Relaxed point defects in BiSc3S6 (C2/c)

Each is one defect in a periodic cell, named by the atoms that it adds and removes. Nearby atoms may have rearranged, and its site needn't be the most stable one. Unless it was free, the lattice is the bulk crystal's, which may come from another functional.

One S vacancy (Bi6S35Sc18, charge +2), relaxed in r2SCAN+rVV10:
59
Lattice="-0.2806 0 -10.6897 -0.1403 11.1331 -5.3449 11.4401 0 -5.0485" pbc="T T T"
S 10.022 8.314 -17.211
Sc 8.244 10.199 -17.163
Sc 8.225 6.479 -17.14
S 6.443 8.318 -17.1
S 10.142 4.667 -17.007
S 0.425 10.2 -14.774
S 8.294 6.503 -14.551
Sc 6.4 8.285 -14.557
Bi 2.511 8.363 -14.642
S 4.636 10.201 -14.616
S 8.123 10.188 -14.583
S 4.467 6.457 -14.494
Sc 10.241 0.939 -14.438
S 8.424 2.799 -14.37
Sc 10.163 4.639 -14.414
Bi 10.222 8.432 -14.44
Sc 4.544 10.22 -12.194
S 2.404 0.967 -12.076
Sc 0.634 2.865 -11.96
S 2.577 4.701 -12.022
S 6.307 8.365 -11.97
S 10.113 0.944 -11.857
Bi 4.516 2.786 -11.862
Sc 4.544 6.487 -11.907
S 6.625 0.945 -11.761
Sc 8.363 2.817 -11.801
S 6.464 4.686 -11.755
S 10.287 4.651 -11.824
S 2.818 8.385 -11.761
S 10.471 8.323 -11.647
S 0.563 2.833 -9.43
S 4.598 6.48 -9.306
Sc 2.511 7.974 -9.258
Sc 6.552 0.981 -9.206
S 8.31 2.838 -9.234
Sc 6.475 4.632 -9.166
S 0.679 6.392 -9.24
Bi 6.559 8.413 -9.188
S 1.117 10.092 -9.23
S 4.71 2.799 -9.091
S 8.347 6.565 -9.112
Sc 10.401 8.365 -9.083
S 8.638 10.201 -9.054
Bi 0.786 2.748 -6.688
S 2.614 8.273 -6.719
Sc 0.831 10.184 -6.664
S 6.381 0.906 -6.597
S 6.583 4.667 -6.579
Sc 0.766 6.432 -6.611
Bi 8.517 2.725 -6.46
Sc 4.657 2.826 -6.519
S 2.732 4.657 -6.51
S 2.959 0.895 -6.395
S 10.662 0.946 -6.324
S 4.538 2.782 -3.951
S 0.842 6.478 -4.047
Sc 2.602 1.124 -3.891
S 0.921 2.899 -3.868
Sc 2.808 4.705 -3.919

One S vacancy (Bi6S35Sc18, charge +1, atomic moments summing to 0.5 μB), loosely relaxed in r2SCAN+rVV10:
59
Lattice="-0.2806 0 -10.6897 -0.1403 11.1331 -5.3449 11.4401 0 -5.0485" pbc="T T T"
Sc 8.224 6.488 -17.188
S 10.022 8.325 -17.228
Sc 8.217 10.183 -17.183
S 6.429 8.321 -17.106
S 10.175 4.658 -17
S 0.38 10.175 -14.779
S 8.315 6.504 -14.568
Sc 6.39 8.296 -14.575
Bi 2.493 8.382 -14.62
S 8.123 10.183 -14.591
S 4.451 6.461 -14.503
Bi 10.232 8.422 -14.461
S 4.641 10.205 -14.533
Sc 10.21 0.914 -14.437
S 8.428 2.814 -14.374
Sc 10.193 4.643 -14.416
S 2.415 0.943 -12.054
Sc 4.558 10.191 -12.073
Sc 0.65 2.848 -11.965
S 2.57 4.703 -12.018
S 6.321 8.332 -11.971
S 10.106 0.933 -11.86
Bi 4.51 2.781 -11.852
Sc 4.538 6.478 -11.921
Sc 8.376 2.82 -11.803
S 10.312 4.648 -11.823
S 6.465 4.675 -11.756
S 2.791 8.358 -11.796
S 6.622 0.96 -11.747
S 10.466 8.308 -11.676
S 0.568 2.808 -9.434
S 4.575 6.463 -9.321
Sc 2.572 8.06 -9.263
Sc 6.552 0.973 -9.181
S 8.323 2.834 -9.238
Sc 6.543 4.691 -9.159
S 0.719 6.419 -9.248
Bi 6.275 8.588 -9.243
S 1.097 10.122 -9.228
S 4.745 2.827 -9.089
S 8.372 6.559 -9.062
Sc 10.323 8.309 -9.108
S 8.597 10.194 -9.062
Bi 0.788 2.724 -6.689
S 2.618 8.285 -6.713
Sc 0.819 10.172 -6.658
S 6.403 0.911 -6.583
S 6.587 4.668 -6.566
Sc 0.788 6.443 -6.625
Bi 8.525 2.74 -6.462
Sc 4.68 2.823 -6.527
S 2.734 4.639 -6.507
S 2.975 0.899 -6.394
S 10.66 0.943 -6.327
S 0.85 6.47 -4.056
S 4.565 2.791 -3.951
Sc 2.667 1.086 -3.88
S 0.956 2.855 -3.873
Sc 2.805 4.692 -3.915

One Sc vacancy (Bi6S36Sc17, charge -3), relaxed in r2SCAN+rVV10:
59
Lattice="-0.2806 0 -10.6897 -0.1403 11.1331 -5.3449 11.4401 0 -5.0485" pbc="T T T"
Sc 8.332 6.555 -17.215
S 10.035 8.348 -17.212
Sc 8.283 10.143 -17.208
S 6.452 8.309 -17.129
S 10.173 4.647 -17.017
S 0.558 10.394 -14.799
S 8.28 6.461 -14.591
Sc 6.352 8.296 -14.555
Bi 2.282 8.377 -14.588
S 8.086 10.183 -14.591
S 4.447 6.479 -14.477
S 4.616 10.16 -14.469
Sc 10.229 0.851 -14.424
Sc 10.233 4.678 -14.425
Bi 10.23 8.391 -14.437
S 8.46 2.847 -14.347
S 2.389 0.953 -12.077
Sc 0.662 2.829 -12.025
S 2.58 4.661 -12.049
S 6.301 8.301 -11.992
Bi 4.505 2.712 -11.899
Sc 4.506 6.469 -11.904
Sc 4.504 10.163 -11.906
S 10.112 0.959 -11.834
Sc 8.369 2.829 -11.778
S 10.285 4.659 -11.829
S 2.712 8.299 -11.813
S 6.632 0.962 -11.728
S 6.436 4.65 -11.749
S 10.424 8.346 -11.651
S 0.56 2.844 -9.461
S 4.576 6.487 -9.331
Sc 2.665 8.295 -9.251
S 4.402 10.157 -9.34
Sc 6.486 0.91 -9.177
S 8.27 2.801 -9.21
S 0.738 6.458 -9.213
Bi 6.741 8.378 -9.226
S 0.931 10.186 -9.217
S 4.69 2.783 -9.121
Sc 6.476 4.689 -9.137
S 8.391 6.341 -9.059
S 8.461 10.395 -9.011
Bi 0.81 2.752 -6.685
S 2.566 8.316 -6.677
S 6.384 0.922 -6.601
Sc 4.655 2.83 -6.557
S 2.758 4.639 -6.56
Sc 0.687 6.558 -6.588
Sc 0.727 10.145 -6.605
S 2.917 0.932 -6.513
S 6.542 4.654 -6.547
Bi 8.479 2.75 -6.421
S 10.627 0.971 -6.326
S 0.908 6.345 -4.056
S 4.609 2.785 -3.997
Sc 2.828 4.693 -3.97
Sc 2.813 0.909 -3.934
S 1.032 2.801 -3.909

One Sc vacancy (Bi6S36Sc17, charge -2, atomic moments summing to 0.6 μB), relaxed in r2SCAN+rVV10:
59
Lattice="-0.2806 0 -10.6897 -0.1403 11.1331 -5.3449 11.4401 0 -5.0485" pbc="T T T"
Sc 8.292 6.53 -17.215
S 10.044 8.371 -17.163
Sc 8.253 10.182 -17.184
S 6.45 8.315 -17.12
S 10.167 4.66 -17.011
S 0.492 10.321 -14.828
S 8.293 6.472 -14.577
Bi 2.322 8.364 -14.605
S 8.1 10.164 -14.568
S 4.443 6.478 -14.484
Sc 6.348 8.287 -14.548
S 4.624 10.165 -14.468
Sc 10.235 0.875 -14.421
Sc 10.232 4.666 -14.422
Bi 10.231 8.392 -14.438
S 8.457 2.831 -14.349
S 2.386 0.954 -12.086
Sc 0.655 2.831 -12.027
S 2.577 4.663 -12.047
S 6.301 8.301 -11.983
Bi 4.505 2.733 -11.897
Sc 4.507 6.47 -11.905
Sc 4.504 10.162 -11.904
S 10.12 0.962 -11.83
Sc 8.377 2.828 -11.776
S 10.289 4.671 -11.829
S 2.715 8.3 -11.828
S 6.636 0.964 -11.712
S 6.44 4.652 -11.747
S 10.403 8.37 -11.716
S 0.569 2.833 -9.46
S 4.581 6.483 -9.326
Sc 2.672 8.289 -9.264
S 4.4 10.16 -9.337
Sc 6.496 0.922 -9.157
S 8.281 2.801 -9.209
S 0.726 6.471 -9.23
Bi 6.705 8.358 -9.216
S 0.919 10.169 -9.243
S 4.7 2.782 -9.119
Sc 6.486 4.678 -9.135
S 8.401 6.351 -9.051
S 8.517 10.332 -8.984
Bi 0.81 2.752 -6.681
S 2.56 8.32 -6.694
S 6.388 0.924 -6.586
Sc 4.655 2.83 -6.555
S 2.755 4.648 -6.566
Sc 0.716 6.536 -6.587
Sc 0.75 10.186 -6.629
S 2.915 0.937 -6.521
S 6.542 4.664 -6.538
Bi 8.477 2.751 -6.424
S 10.619 0.976 -6.327
S 0.901 6.36 -4.066
S 4.603 2.786 -3.996
Sc 2.816 4.685 -3.971
Sc 2.811 0.918 -3.948
S 1.026 2.801 -3.91

One Bi vacancy (Bi5S36Sc18, charge -3), relaxed in r2SCAN+rVV10:
59
Lattice="-0.2806 0 -10.6897 -0.1403 11.1331 -5.3449 11.4401 0 -5.0485" pbc="T T T"
S 10.058 8.295 -17.258
Sc 8.306 6.536 -17.11
S 6.477 8.338 -17.074
Sc 8.366 10.12 -17.064
S 10.179 4.663 -17.028
S 0.398 10.215 -14.809
Bi 2.515 8.39 -14.667
S 8.246 6.441 -14.616
S 8.193 10.179 -14.551
S 4.449 6.471 -14.489
Sc 6.55 8.3 -14.505
S 4.68 10.159 -14.465
Sc 10.236 0.959 -14.424
S 8.476 2.858 -14.369
Sc 10.234 4.884 -14.426
S 2.348 0.923 -12.044
Sc 0.656 2.836 -11.988
S 2.593 4.646 -12.026
S 10.137 0.981 -11.854
Bi 4.508 2.663 -11.905
Sc 4.507 6.471 -11.906
S 2.718 8.305 -11.886
S 6.301 8.307 -11.931
Sc 4.506 10.178 -11.909
S 6.675 0.934 -11.76
Sc 8.377 2.836 -11.821
S 6.429 4.633 -11.774
S 10.281 4.677 -11.821
S 10.405 8.291 -11.613
S 0.552 2.858 -9.443
S 4.572 6.478 -9.326
Sc 2.472 8.302 -9.314
S 0.828 10.182 -9.258
S 4.34 10.158 -9.349
Sc 6.602 0.851 -9.185
S 8.306 2.831 -9.241
Sc 6.49 4.655 -9.178
S 0.778 6.44 -9.201
Bi 6.51 8.394 -9.159
S 4.741 2.768 -9.133
S 8.408 6.456 -9.051
Sc 10.371 8.324 -9.091
S 8.627 10.218 -9
Bi 0.801 2.782 -6.68
Sc 0.719 6.536 -6.704
S 2.548 8.342 -6.742
Sc 0.651 10.121 -6.746
S 6.396 0.932 -6.591
Sc 4.657 2.823 -6.563
S 6.537 4.673 -6.606
S 2.909 0.943 -6.524
S 2.764 4.661 -6.507
Bi 8.487 2.781 -6.433
S 10.608 0.991 -6.307
S 0.898 6.457 -4.074
S 4.565 2.769 -3.991
Sc 2.7 0.854 -3.926
S 0.997 2.831 -3.882
Sc 2.816 4.653 -3.935

One Bi vacancy (Bi5S36Sc18, charge -2, atomic moments summing to 0.7 μB), relaxed in r2SCAN+rVV10:
59
Lattice="-0.2806 0 -10.6897 -0.1403 11.1331 -5.3449 11.4401 0 -5.0485" pbc="T T T"
S 10.044 8.281 -17.239
Sc 8.281 6.516 -17.137
S 6.465 8.338 -17.073
Sc 8.344 10.125 -17.07
S 10.177 4.669 -17.032
S 0.379 10.196 -14.818
Bi 2.531 8.395 -14.667
S 8.276 6.47 -14.625
S 8.186 10.169 -14.554
S 4.453 6.464 -14.495
Sc 6.515 8.311 -14.498
S 4.674 10.17 -14.471
Sc 10.235 0.977 -14.429
S 8.464 2.865 -14.36
Sc 10.245 4.859 -14.427
S 2.353 0.928 -12.058
Sc 0.653 2.84 -11.993
S 2.592 4.647 -12.026
S 10.127 0.979 -11.86
Bi 4.512 2.673 -11.902
Sc 4.508 6.469 -11.908
S 2.719 8.305 -11.883
S 6.298 8.309 -11.925
Sc 4.504 10.177 -11.911
Sc 8.376 2.846 -11.805
S 6.433 4.644 -11.778
S 10.285 4.676 -11.822
S 6.676 0.934 -11.749
S 10.412 8.284 -11.618
S 0.565 2.856 -9.44
S 4.575 6.479 -9.329
Sc 2.489 8.31 -9.316
S 0.835 10.179 -9.264
S 4.347 10.161 -9.349
Sc 6.6 0.866 -9.175
S 8.312 2.832 -9.232
Sc 6.492 4.652 -9.179
S 0.754 6.462 -9.199
Bi 6.504 8.399 -9.152
S 4.743 2.768 -9.129
S 8.405 6.453 -9.066
Sc 10.368 8.295 -9.091
S 8.645 10.207 -8.991
Bi 0.804 2.778 -6.678
Sc 0.734 6.519 -6.693
S 2.552 8.34 -6.736
Sc 0.671 10.128 -6.747
S 6.396 0.931 -6.585
Sc 4.651 2.816 -6.557
S 6.538 4.666 -6.604
S 2.905 0.939 -6.534
S 2.764 4.663 -6.511
Bi 8.493 2.776 -6.429
S 10.615 0.982 -6.305
S 0.901 6.465 -4.067
S 4.565 2.772 -3.986
Sc 2.707 0.866 -3.938
S 0.995 2.83 -3.88
Sc 2.81 4.651 -3.94

One interstitial S atom (Bi6S37Sc18, charge -2), relaxed in r2SCAN+rVV10:
61
Lattice="-0.2806 0 -10.6897 -0.1403 11.1331 -5.3449 11.4401 0 -5.0485" pbc="T T T"
Sc 7.817 6.521 -17.161
S 9.969 8.243 -17.175
Sc 8.435 10.297 -17.088
S 10.167 4.569 -17.036
S 6.533 8.801 -16.949
Bi 2.568 8.392 -14.766
S 0.442 10.143 -14.766
S 4.499 6.478 -14.634
S 8.224 6.473 -14.574
Sc 10.215 4.636 -14.496
Sc 6.436 8.434 -14.469
S 4.636 10.261 -14.505
S 8.212 10.309 -14.474
Sc 10.308 0.91 -14.389
S 8.501 2.766 -14.361
Bi 10.18 8.359 -14.423
S 2.455 0.924 -12.071
S 2.563 4.659 -12.129
Sc 4.515 6.501 -12.091
Sc 0.691 2.831 -12.01
S 6.275 8.339 -11.976
S 2.668 8.359 -12.035
Sc 4.499 10.174 -11.952
Bi 4.561 2.781 -11.87
S 10.319 4.709 -11.873
S 10.206 1.05 -11.808
Sc 8.395 2.918 -11.762
S 6.705 1.038 -11.739
S 6.462 4.708 -11.715
S 10.482 8.304 -11.637
S 4.207 6.385 -9.714
Sc 2.569 8.274 -9.47
S 0.631 2.838 -9.44
S 4.31 10.147 -9.392
S 0.675 6.452 -9.301
S 0.854 10.198 -9.266
Sc 6.541 1.01 -9.176
S 8.268 2.907 -9.219
S 4.7 2.824 -9.078
Sc 6.358 4.802 -9.007
S 8.471 6.495 -9.04
Sc 10.358 8.29 -9.034
S 8.698 10.206 -8.98
Bi 6.34 8.29 -8.94
S 5.637 6.445 -7.262
S 2.612 8.271 -6.857
Bi 0.859 2.802 -6.678
Sc 0.816 6.475 -6.701
Sc 0.867 10.134 -6.683
S 6.394 0.863 -6.607
S 2.795 4.674 -6.551
S 2.904 0.952 -6.512
Bi 8.653 2.53 -6.482
Sc 4.718 2.763 -6.513
S 10.812 0.861 -6.26
S 6.798 4.262 -6.344
S 0.907 6.469 -4.114
S 4.588 2.771 -3.964
Sc 2.829 4.657 -3.978
Sc 2.773 0.92 -3.941
S 1.013 2.822 -3.902

One interstitial S atom (Bi6S37Sc18, charge -1, atomic moments summing to 0.7 μB), relaxed in r2SCAN+rVV10:
61
Lattice="-0.2806 0 -10.6897 -0.1403 11.1331 -5.3449 11.4401 0 -5.0485" pbc="T T T"
Sc 7.923 6.512 -17.165
S 9.956 8.262 -17.202
Sc 8.338 10.265 -17.119
S 10.172 4.599 -17.038
S 6.467 8.681 -16.994
S 0.406 10.155 -14.774
Bi 2.551 8.413 -14.718
S 4.483 6.488 -14.595
S 8.243 6.494 -14.574
Sc 10.214 4.65 -14.481
Sc 6.41 8.411 -14.487
S 4.64 10.257 -14.491
S 8.178 10.276 -14.514
Sc 10.27 0.92 -14.394
S 8.484 2.777 -14.387
Bi 10.208 8.375 -14.446
S 2.441 0.937 -12.051
S 2.575 4.694 -12.085
Sc 4.514 6.514 -12.051
Sc 0.705 2.854 -11.998
S 2.685 8.37 -11.987
Bi 4.546 2.782 -11.878
S 10.305 4.698 -11.868
S 6.308 8.352 -11.947
Sc 4.511 10.201 -11.934
S 6.672 1.018 -11.751
S 10.158 1.002 -11.834
Sc 8.382 2.891 -11.807
S 6.46 4.703 -11.739
S 10.477 8.313 -11.658
S 4.329 6.491 -9.619
S 0.601 2.826 -9.433
Sc 2.59 8.313 -9.422
S 4.361 10.17 -9.368
S 0.699 6.459 -9.298
S 0.877 10.22 -9.259
Sc 6.529 1 -9.178
S 8.293 2.879 -9.243
S 4.711 2.842 -9.083
Sc 6.438 4.746 -9.071
S 8.48 6.469 -9.061
Bi 6.435 8.327 -9.086
Sc 10.354 8.286 -9.066
S 8.631 10.179 -9.024
S 5.667 6.126 -7.173
S 2.618 8.281 -6.822
Bi 0.811 2.779 -6.657
Sc 0.809 6.474 -6.702
Sc 0.866 10.138 -6.684
S 6.4 0.908 -6.61
S 2.914 0.964 -6.502
Bi 8.702 2.539 -6.535
Sc 4.685 2.795 -6.524
S 2.741 4.655 -6.535
S 10.783 0.886 -6.277
S 6.804 4.316 -6.301
S 0.89 6.489 -4.106
S 4.581 2.812 -3.966
Sc 2.804 4.673 -3.958
Sc 2.795 0.941 -3.924
S 1.013 2.826 -3.883

One interstitial Sc atom (Bi6S36Sc19, charge +3), loosely relaxed in r2SCAN+rVV10:
61
Lattice="-0.2806 0 -10.6897 -0.1403 11.1331 -5.3449 11.4401 0 -5.0485" pbc="T T T"
Sc 4.337 10.215 -17.27
Sc 8.223 6.409 -17.192
S 9.931 8.304 -17.234
S 6.276 8.383 -17.209
Sc 8.207 10.192 -17.221
S 10.145 4.66 -17.052
S 0.351 10.191 -14.769
S 8.021 10.167 -14.655
S 8.257 6.492 -14.627
Sc 6.333 8.247 -14.595
S 4.524 10.175 -14.636
Sc 10.199 0.953 -14.451
Sc 10.191 4.654 -14.456
S 4.386 6.466 -14.515
Bi 2.345 8.299 -14.482
Bi 10.203 8.439 -14.458
S 8.39 2.82 -14.414
S 6.246 8.363 -12.062
S 2.532 0.843 -12.019
Sc 0.609 2.88 -11.973
S 2.495 4.737 -12.046
S 10.006 0.961 -11.879
Bi 4.47 2.946 -11.924
Sc 8.349 2.876 -11.872
S 10.251 4.665 -11.855
Sc 4.473 6.499 -11.936
Sc 4.473 10.233 -11.926
S 6.419 0.853 -11.837
S 6.455 4.727 -11.808
S 2.703 8.362 -11.791
S 10.451 8.308 -11.672
S 0.559 2.827 -9.432
S 4.57 6.477 -9.355
Bi 6.611 8.308 -9.373
S 8.244 2.78 -9.319
Sc 2.608 8.243 -9.26
Sc 6.47 0.961 -9.2
S 4.679 2.821 -9.154
Sc 6.472 4.644 -9.2
S 0.695 6.471 -9.23
S 0.931 10.175 -9.211
S 4.419 10.17 -9.223
S 8.461 6.415 -9.098
Sc 10.333 8.32 -9.11
S 8.6 10.2 -9.099
S 6.342 0.924 -6.652
Sc 0.728 6.419 -6.662
Sc 0.734 10.192 -6.65
Bi 0.74 2.726 -6.649
Sc 4.617 2.844 -6.583
S 2.668 4.655 -6.553
S 6.559 4.658 -6.609
S 2.682 8.388 -6.645
S 2.89 0.927 -6.511
Bi 8.485 2.728 -6.498
S 10.668 0.971 -6.334
S 0.765 6.419 -4.071
Sc 2.76 0.965 -3.963
S 4.55 2.825 -4.016
Sc 2.76 4.648 -3.964
S 0.987 2.784 -3.84

One interstitial Sc atom (Bi6S36Sc19, charge +2, atomic moments summing to 0.7 μB), relaxed in r2SCAN+rVV10:
61
Lattice="-0.2806 0 -10.6897 -0.1403 11.1331 -5.3449 11.4401 0 -5.0485" pbc="T T T"
Sc 4.345 10.199 -17.262
Sc 8.189 6.443 -17.165
S 9.935 8.316 -17.224
S 6.277 8.385 -17.231
Sc 8.195 10.192 -17.222
S 10.14 4.658 -17.059
S 0.347 10.19 -14.757
S 8.017 10.172 -14.66
S 8.259 6.493 -14.59
Sc 6.303 8.267 -14.631
S 4.504 10.204 -14.619
Sc 10.201 0.959 -14.456
Sc 10.191 4.672 -14.476
S 4.376 6.463 -14.521
Bi 2.351 8.311 -14.481
S 8.391 2.827 -14.425
Bi 10.186 8.43 -14.449
S 6.256 8.344 -12.074
S 2.507 0.861 -12.001
Sc 0.618 2.858 -11.98
S 2.5 4.729 -12.044
S 10.002 0.963 -11.883
Bi 4.472 2.933 -11.915
Sc 8.347 2.884 -11.876
S 10.246 4.662 -11.853
Sc 4.478 6.503 -11.938
Sc 4.485 10.218 -11.934
S 6.425 0.858 -11.84
S 6.456 4.727 -11.808
S 2.7 8.355 -11.793
S 10.451 8.308 -11.663
S 0.553 2.826 -9.43
S 4.574 6.475 -9.357
Bi 6.626 8.299 -9.415
S 8.242 2.78 -9.323
Sc 2.624 8.257 -9.258
Sc 6.463 0.958 -9.205
Sc 6.479 4.65 -9.201
S 0.703 6.487 -9.239
S 0.934 10.176 -9.203
S 4.434 10.162 -9.223
S 4.676 2.829 -9.145
S 8.473 6.403 -9.089
Sc 10.328 8.312 -9.099
S 8.602 10.201 -9.101
S 6.348 0.924 -6.652
Sc 0.721 6.414 -6.669
Bi 0.747 2.718 -6.647
Sc 4.611 2.83 -6.578
S 2.668 4.655 -6.553
S 6.553 4.657 -6.607
S 2.675 8.372 -6.643
Sc 0.745 10.193 -6.641
S 2.886 0.933 -6.508
Bi 8.493 2.739 -6.507
S 10.658 0.958 -6.339
S 0.768 6.422 -4.075
S 4.563 2.828 -4.004
Sc 2.755 4.638 -3.964
Sc 2.793 0.943 -3.941
S 0.994 2.78 -3.854

One interstitial Bi atom (Bi7S36Sc18, charge +3), loosely relaxed in r2SCAN+rVV10:
61
Lattice="-0.2806 0 -10.6897 -0.1403 11.1331 -5.3449 11.4401 0 -5.0485" pbc="T T T"
Sc 8.369 6.461 -17.188
S 10.069 8.334 -17.233
Sc 8.308 10.237 -17.156
S 6.512 8.338 -17.11
S 10.21 4.645 -17.043
S 0.399 10.213 -14.805
S 8.308 6.462 -14.607
S 8.167 10.211 -14.59
S 4.468 6.482 -14.525
Sc 6.474 8.358 -14.501
Bi 10.256 8.377 -14.459
Bi 2.425 8.501 -14.522
S 4.671 10.167 -14.504
Sc 10.271 1.006 -14.441
S 8.463 2.822 -14.406
Sc 10.258 4.67 -14.446
S 2.399 0.929 -12.065
Sc 0.695 2.843 -12.002
S 2.605 4.664 -12.025
S 6.316 8.28 -11.975
S 10.167 0.954 -11.858
Bi 4.535 2.694 -11.924
Sc 4.529 6.42 -11.934
S 2.745 8.278 -11.861
Sc 4.523 10.191 -11.931
S 6.677 0.933 -11.787
Sc 8.384 2.84 -11.841
S 6.465 4.663 -11.809
S 10.286 4.665 -11.849
S 10.445 8.338 -11.674
S 0.619 2.831 -9.446
S 4.401 10.163 -9.351
S 8.361 2.803 -9.269
Sc 6.62 4.617 -9.261
S 0.761 6.462 -9.25
S 4.622 6.501 -9.348
Sc 2.6 8.356 -9.34
Bi 6.665 8.515 -9.33
S 0.902 10.213 -9.26
Sc 6.536 0.945 -9.208
S 4.772 2.83 -9.147
S 8.491 6.48 -9.089
Sc 10.394 8.296 -9.107
S 8.685 10.232 -9.047
Bi 0.736 2.68 -6.669
Sc 0.701 6.465 -6.67
S 2.555 8.334 -6.728
Sc 0.764 10.239 -6.703
S 6.439 0.9 -6.616
Sc 4.677 2.704 -6.586
S 6.602 4.653 -6.633
Bi 4.685 6.567 -6.584
S 2.904 0.914 -6.547
Bi 8.607 2.656 -6.478
S 2.759 4.643 -6.522
S 10.634 0.965 -6.335
S 0.867 6.49 -4.084
Sc 2.82 0.94 -3.951
S 4.581 2.83 -4.025
S 0.999 2.807 -3.892
Sc 2.747 4.62 -3.885

S in place of one Sc atom (Bi6S37Sc17, charge +1), loosely relaxed in r2SCAN+rVV10:
60
Lattice="-0.2806 0 -10.6897 -0.1403 11.1331 -5.3449 11.4401 0 -5.0485" pbc="T T T"
S 10.102 8.824 -19.452
S 10.081 8.395 -17.417
Sc 8.182 6.415 -17.26
S 6.489 8.33 -17.113
Sc 8.188 10.272 -17.055
S 10.161 4.667 -17.043
Bi 2.552 8.228 -14.655
S 8.331 6.496 -14.64
S 0.267 10.151 -14.643
S 4.479 6.425 -14.528
Sc 6.389 8.297 -14.541
S 4.642 10.16 -14.488
S 8.119 10.186 -14.55
Sc 10.237 1.146 -14.412
S 8.415 2.856 -14.371
Sc 10.234 4.722 -14.442
Bi 10.278 8.399 -14.277
S 2.358 0.911 -12.001
Sc 0.652 2.84 -12.014
S 2.577 4.656 -12.037
S 6.299 8.279 -11.976
S 10.102 0.967 -11.863
Bi 4.484 2.736 -11.883
Sc 4.504 6.453 -11.919
S 2.715 8.283 -11.861
Sc 4.499 10.16 -11.919
S 6.64 0.944 -11.771
Sc 8.369 2.869 -11.785
S 6.424 4.648 -11.773
S 10.279 4.684 -11.841
S 10.401 8.348 -11.718
S 0.61 2.857 -9.432
S 4.55 6.445 -9.306
Sc 2.653 8.303 -9.299
S 0.917 10.204 -9.257
S 4.398 10.154 -9.344
Sc 6.474 0.924 -9.155
S 8.289 2.783 -9.235
Sc 6.491 4.619 -9.176
S 0.746 6.456 -9.234
Bi 6.497 8.236 -9.214
S 4.687 2.773 -9.114
S 8.366 6.368 -9.088
S 8.766 10.153 -9.032
S 2.548 8.331 -6.723
Sc 0.762 10.188 -6.748
S 6.393 0.912 -6.593
Bi 0.808 2.775 -6.617
S 6.557 4.66 -6.57
Sc 0.768 6.481 -6.61
S 2.902 0.931 -6.499
Bi 8.494 2.74 -6.487
Sc 4.646 2.804 -6.549
S 2.75 4.649 -6.545
S 10.629 0.957 -6.268
S 0.933 6.4 -4.066
S 4.604 2.783 -3.982
Sc 2.788 4.634 -3.955
Sc 2.843 0.922 -3.92
S 1.015 2.775 -3.872

S in place of one Sc atom (Bi6S37Sc17, charge -1), loosely relaxed in r2SCAN+rVV10:
60
Lattice="-0.2806 0 -10.6897 -0.1403 11.1331 -5.3449 11.4401 0 -5.0485" pbc="T T T"
S 10.372 8.719 -19.361
Sc 8.219 6.463 -17.276
S 10.022 8.452 -17.327
Sc 8.104 10.268 -17.258
S 6.432 8.3 -17.159
S 10.166 4.644 -17.048
S 8.336 6.512 -14.655
Bi 2.511 8.193 -14.654
Sc 6.397 8.314 -14.58
S 0.346 10.216 -14.608
S 8.111 10.182 -14.634
Sc 10.244 4.672 -14.45
S 4.496 6.41 -14.514
S 4.622 10.153 -14.495
Sc 10.019 0.935 -14.44
S 8.398 2.933 -14.347
Bi 10.275 8.409 -14.267
S 2.549 4.649 -12.059
S 2.36 0.895 -11.994
Sc 0.624 2.797 -12.022
S 6.304 8.283 -12.019
S 10.05 0.946 -11.881
Bi 4.463 2.738 -11.85
Sc 4.51 6.449 -11.897
S 2.71 8.271 -11.861
Sc 4.502 10.14 -11.929
Sc 8.359 2.875 -11.765
S 6.416 4.647 -11.753
S 10.309 4.656 -11.843
S 6.589 1.026 -11.669
S 10.423 8.307 -11.681
S 0.506 2.753 -9.456
S 4.39 10.106 -9.359
S 4.575 6.474 -9.343
Sc 2.676 8.241 -9.291
Bi 6.706 8.429 -9.263
S 8.285 2.813 -9.208
S 0.744 6.44 -9.238
S 0.944 10.173 -9.213
Sc 6.499 0.92 -9.143
S 4.701 2.786 -9.095
Sc 6.476 4.694 -9.146
S 8.414 6.365 -9.078
S 8.042 10.717 -9.034
Bi 0.797 2.703 -6.676
S 2.568 8.299 -6.71
Sc 0.757 10.147 -6.684
S 6.384 0.903 -6.597
Sc 4.652 2.781 -6.55
S 2.763 4.578 -6.591
Sc 0.793 6.443 -6.622
S 2.908 0.898 -6.492
S 6.558 4.655 -6.547
Bi 8.478 2.737 -6.45
S 10.604 0.907 -6.318
S 1.028 6.231 -4.115
S 4.657 2.715 -3.972
Sc 2.867 4.569 -3.974
Sc 2.859 0.887 -3.91
S 1.043 2.727 -3.894

S in place of one Sc atom (Bi6S37Sc17, charge -3), relaxed in r2SCAN+rVV10:
60
Lattice="-0.2806 0 -10.6897 -0.1403 11.1331 -5.3449 11.4401 0 -5.0485" pbc="T T T"
S 10.022 8.304 -17.15
Sc 8.253 10.234 -17.156
Sc 8.229 6.475 -17.083
S 10.103 4.613 -16.981
S 6.439 8.299 -17.047
S 0.46 10.091 -14.66
Bi 2.432 8.413 -14.619
S 8.039 10.166 -14.554
S 8.338 6.551 -14.514
Sc 6.342 8.267 -14.481
Sc 10.253 4.645 -14.373
S 4.552 6.395 -14.418
Bi 10.251 8.476 -14.384
S 4.614 10.171 -14.433
S 8.254 3.127 -14.22
S 2.554 4.654 -12.05
S 2.367 0.921 -12.028
Sc 0.506 2.683 -12.034
Bi 4.466 2.773 -11.853
Sc 4.507 6.431 -11.86
S 6.301 8.299 -11.907
Sc 4.506 10.154 -11.867
S 10.323 4.645 -11.786
S 2.737 8.283 -11.814
S 6.609 0.94 -11.719
S 10.079 0.947 -11.654
Sc 8.404 2.789 -11.727
S 6.424 4.656 -11.672
S 10.428 8.303 -11.594
S 0.811 3.169 -9.451
S 4.529 6.422 -9.283
S 1.03 10.127 -9.275
S 4.43 10.17 -9.296
S 8.217 2.839 -9.161
S 0.693 6.548 -9.212
Sc 2.703 8.263 -9.234
Sc 6.512 0.943 -9.144
S 4.693 2.792 -9.079
Sc 6.479 4.655 -9.121
Bi 6.621 8.429 -9.12
S 8.463 6.426 -8.978
Sc 10.39 8.331 -9.023
S 8.608 10.133 -8.989
S 10.614 0.812 -7.364
Bi 0.71 2.626 -6.882
S 2.533 8.347 -6.68
S 6.359 0.924 -6.57
Sc 0.821 6.457 -6.63
Sc 0.663 10.288 -6.585
S 2.928 0.92 -6.489
Sc 4.614 2.823 -6.522
S 6.579 4.633 -6.495
S 2.761 4.656 -6.51
Bi 8.434 2.724 -6.114
S 10.671 1.039 -5.304
S 0.851 6.431 -4.052
S 4.623 2.782 -3.959
Sc 2.796 0.942 -3.921
S 1.12 2.857 -3.925
Sc 2.852 4.662 -3.938
